Relaxed surfaces of LaCa2Ir (Pnma)

Miller indices refer to the conventional cell with roughly a = 7.5 Å, b = 9.8 Å, c = 6.5 Å. A slab's termination, or an adsorbate's site, needn't be the most stable one. Unless it was free, the lattice is the bulk crystal's, which may come from another functional.

A (010) slab (16 Ca, 8 Ir and 8 La atoms), relaxed in r2SCAN+rVV10:
32
Lattice="6.5862 0 0 0 7.596 0 0 0 33.6074" pbc="T T F"
Ca 2.041 1.194 7.889
Ca 1.252 4.992 7.889
La 5.448 0.411 9.372
La 4.432 4.209 9.372
Ir 0.163 2.81 9.682
Ir 3.131 6.608 9.682
Ca 2.172 1.282 11.325
Ca 1.121 5.08 11.325
Ca 5.48 2.536 12.602
Ca 4.4 6.334 12.602
Ir 3.396 0.982 14.379
La 2.301 3.406 14.418
Ir 6.483 4.78 14.379
La 0.993 7.204 14.418
Ca 5.489 2.526 16.112
Ca 4.39 6.324 16.112
Ca 2.196 1.272 17.496
Ca 1.097 5.07 17.496
La 5.594 0.392 19.19
Ir 0.103 2.816 19.229
La 4.286 4.19 19.19
Ir 3.19 6.614 19.229
Ca 2.187 1.262 21.005
Ca 1.107 5.06 21.005
Ca 5.465 2.516 22.282
Ca 4.414 6.314 22.282
Ir 3.456 0.988 23.926
Ir 6.424 4.786 23.926
La 2.154 3.387 24.235
La 1.139 7.185 24.235
Ca 5.334 2.604 25.718
Ca 4.545 6.402 25.718
